Relaxed structures: Fddd Ag2SO4(011) on Amm2 BaTiO3(010)

1 cell of Ag2SO4(011) on 2 of BaTiO3(010), with [100] along [001]; the film is strained by −1.6% and −1.9% in the plane and +3.3% along its normal. The learned potential PET-MAD placed the film on the substrate, for up to three pairs of terminations. DFT then relaxed up to 6 Å on each side of the interface, with the rest of the substrate held and the rest of the film rigid, and the same atoms of each slab alone.

The strained slab of Fddd Ag2SO4(011) alone (20 Ag, 40 O and 10 S atoms), relaxed in r2SCAN+rVV10:
70
Lattice="0 5.6833 0 -7.9432 0 0 0 0 32" pbc="T T F"
O -1.825 4.342 6.582
O -5.796 4.501 6.588
Ag -6.609 0.798 6.91
Ag -2.638 2.361 6.906
O -3.235 0.359 7.603
O -7.208 2.8 7.604
S -5.996 3.658 7.776
S -2.024 5.183 7.773
O -0.835 0.366 7.979
O -4.808 2.788 7.977
O -2.211 4.349 9.004
O -6.18 4.488 9.01
Ag -4.806 0.799 9.361
Ag -0.835 2.36 9.363
Ag -4.043 3.742 10.348
Ag -0.084 5.114 10.347
O -6.693 1.44 10.693
O -2.717 1.711 10.697
O -4.059 0.04 11.799
O -0.048 3.15 11.792
S -2.834 0.87 11.921
S -6.791 2.287 11.914
O -1.634 0.008 12.042
O -5.566 3.115 12.036
O -6.922 1.444 13.131
O -2.929 1.722 13.134
Ag -1.667 3.742 13.445
Ag -5.653 5.082 13.443
Ag -0.852 0.912 14.477
Ag -4.83 2.259 14.474
O -3.571 4.281 14.783
O -7.525 4.553 14.788
O -4.868 0.308 15.877
O -0.937 2.881 15.884
S -7.655 3.711 16.006
S -3.668 5.129 15.999
O -2.443 0.273 16.121
O -6.454 2.85 16.127
O -3.799 4.286 17.216
O -7.749 4.563 17.219
Ag -6.487 0.9 17.53
Ag -2.53 2.24 17.528
Ag -5.672 3.754 18.562
Ag -1.707 5.101 18.559
O -0.448 1.439 18.868
O -4.403 1.712 18.873
O -5.757 0.04 19.97
O -1.745 3.15 19.962
S -4.532 0.87 20.091
S -0.545 2.287 20.084
O -3.331 0.008 20.212
O -7.263 3.115 20.206
O -0.665 1.442 21.303
O -4.633 1.719 21.308
Ag -3.291 3.716 21.677
Ag -7.276 5.11 21.676
Ag -2.548 0.794 22.638
Ag -6.515 2.376 22.64
O -5.148 4.386 23.004
O -1.179 4.476 23.005
O -6.504 0.393 24.072
O -2.529 2.781 24.074
S -1.349 3.665 24.253
S -5.322 5.196 24.251
O -4.107 0.366 24.426
O -0.132 2.815 24.428
Ag -0.758 0.82 25.084
Ag -4.729 2.362 25.083
O -5.515 4.336 25.427
O -1.545 4.527 25.428
